Relaxed structures from a DFT study of Hf(OiPr)4 adsorbed on Ru(0001), with a full layer of H in fcc hollows

They can include metastable forms and reference structures, such as a clean host or a free molecule. Learned potentials proposed many of the starting structures, and made any amorphous part.

A slab (C12H53HfO4Ru100), relaxed in vdW-DF2 with the first 50 atoms held:
170
Lattice="13.9732 0 0 -6.9866 12.1011 0 0 0 32.1222" pbc="T T F"
Ru 0 1.613 5.181
Ru 2.795 1.613 5.181
Ru 5.589 1.613 5.181
Ru 8.384 1.613 5.181
Ru 11.178 1.613 5.181
Ru -1.398 4.034 5.181
Ru 1.398 4.034 5.181
Ru 4.191 4.034 5.181
Ru 6.986 4.034 5.181
Ru 9.782 4.034 5.181
Ru -2.795 6.455 5.181
Ru 0 6.455 5.181
Ru 2.795 6.455 5.181
Ru 5.589 6.455 5.181
Ru 8.384 6.455 5.181
Ru -4.191 8.874 5.181
Ru -1.398 8.874 5.181
Ru 1.398 8.874 5.181
Ru 4.191 8.874 5.181
Ru 6.986 8.874 5.181
Ru -5.589 11.295 5.181
Ru -2.795 11.295 5.181
Ru 0 11.295 5.181
Ru 2.795 11.295 5.181
Ru 5.589 11.295 5.181
Ru 1.398 0.807 7.384
Ru 4.191 0.807 7.384
Ru 6.986 0.807 7.384
Ru 9.782 0.807 7.384
Ru 12.575 0.807 7.384
Ru 0 3.227 7.384
Ru 2.795 3.227 7.384
Ru 5.589 3.227 7.384
Ru 8.384 3.227 7.384
Ru 11.178 3.227 7.384
Ru -1.398 5.647 7.384
Ru 1.398 5.647 7.384
Ru 4.191 5.647 7.384
Ru 6.986 5.647 7.384
Ru 9.782 5.647 7.384
Ru -2.795 8.068 7.384
Ru 0 8.068 7.384
Ru 2.795 8.068 7.384
Ru 5.589 8.068 7.384
Ru 8.384 8.068 7.384
Ru -4.191 10.487 7.384
Ru -1.398 10.487 7.384
Ru 1.398 10.487 7.384
Ru 4.191 10.487 7.384
Ru 6.986 10.487 7.384
Ru 0.002 1.612 9.569
Ru 2.799 1.612 9.569
Ru 5.592 1.611 9.567
Ru 8.386 1.612 9.57
Ru 11.181 1.612 9.57
Ru -1.396 4.033 9.565
Ru 1.4 4.033 9.569
Ru 4.195 4.032 9.57
Ru 6.989 4.032 9.57
Ru 9.784 4.032 9.57
Ru -2.793 6.453 9.569
Ru 0.002 6.452 9.568
Ru 2.798 6.452 9.57
Ru 5.591 6.452 9.57
Ru 8.387 6.453 9.568
Ru -4.189 8.873 9.568
Ru -1.395 8.873 9.569
Ru 1.399 8.873 9.569
Ru 4.195 8.873 9.566
Ru 6.99 8.873 9.568
Ru -5.586 11.292 9.568
Ru -2.792 11.293 9.569
Ru 0.003 11.293 9.57
Ru 2.797 11.293 9.569
Ru 5.592 11.293 9.57
Ru 1.397 0.805 11.751
Ru 4.194 0.809 11.758
Ru 6.986 0.807 11.757
Ru 9.781 0.807 11.756
Ru 12.576 0.807 11.758
Ru -0.005 3.232 11.753
Ru 2.798 3.229 11.754
Ru 5.587 3.223 11.757
Ru 8.383 3.227 11.758
Ru 11.18 3.226 11.757
Ru -1.397 5.644 11.756
Ru 1.398 5.643 11.754
Ru 4.19 5.647 11.756
Ru 6.987 5.646 11.755
Ru 9.78 5.648 11.758
Ru -2.796 8.068 11.757
Ru -0.001 8.069 11.751
Ru 2.799 8.069 11.754
Ru 5.587 8.069 11.754
Ru 8.384 8.068 11.757
Ru -4.193 10.487 11.757
Ru -1.397 10.487 11.758
Ru 1.397 10.487 11.758
Ru 4.191 10.487 11.757
Ru 6.987 10.488 11.758
H 1.383 2.433 12.746
H 5.586 0.001 12.78
H 8.382 0 12.778
H 11.177 0.001 12.779
H -1.395 2.419 12.782
H 4.193 2.416 12.783
H 6.985 2.423 12.781
H 9.78 2.422 12.778
H -2.796 4.843 12.78
H -0.006 4.842 12.783
H 2.785 4.84 12.773
H 5.593 4.828 12.759
H 8.384 4.84 12.78
H -1.409 7.254 12.77
H 1.414 7.263 12.752
H 4.19 7.271 12.776
H 6.983 7.269 12.77
H 9.778 7.262 12.781
H -2.796 9.681 12.781
H -0.001 9.686 12.78
H 2.79 9.679 12.783
H 5.589 9.683 12.779
H 8.381 9.683 12.782
H -4.182 12.098 12.771
H 6.978 12.099 12.778
H 1.673 1.196 14.629
H 0.175 7.462 14.636
H 6.39 5.828 14.758
H 5.09 7.913 15.218
O 4.519 5.317 15.413
H -0.318 2.376 15.537
O 2.287 2.961 15.464
C 1.727 1.648 15.628
O 1.357 6.074 15.566
H 2.147 8.627 15.599
C 5.802 5.911 15.681
C 0.495 7.218 15.657
H 3.656 0.749 16.046
H -1.262 6.001 16.034
C 5.629 7.4 16.019
Hf 2.74 4.778 16.093
H 6.602 7.885 16.143
H -0.163 0.757 16.244
C 0.299 1.748 16.186
C 1.27 8.42 16.219
H 0.639 9.314 16.229
C 2.659 0.785 16.491
H 6.621 4.076 16.5
C -0.755 6.862 16.476
H -1.454 7.703 16.494
H -4.711 11.864 16.564
C 6.525 5.126 16.786
H 5.062 7.516 16.949
H 7.527 5.532 16.953
H 0.309 2.185 17.189
H 1.604 8.217 17.241
H 2.742 1.2 17.5
H -0.481 6.615 17.506
H 5.964 5.182 17.724
O 2.845 4.77 18.033
H 0.912 3.596 19.517
C 2.72 4.796 19.463
H 1.058 6.193 19.498
H 2.653 6.967 19.527
H 2.41 2.649 19.595
C 1.925 3.568 19.93
H 3.736 4.742 19.874
C 2.073 6.119 19.898
H 1.855 3.545 21.02
H 2.023 6.183 20.988
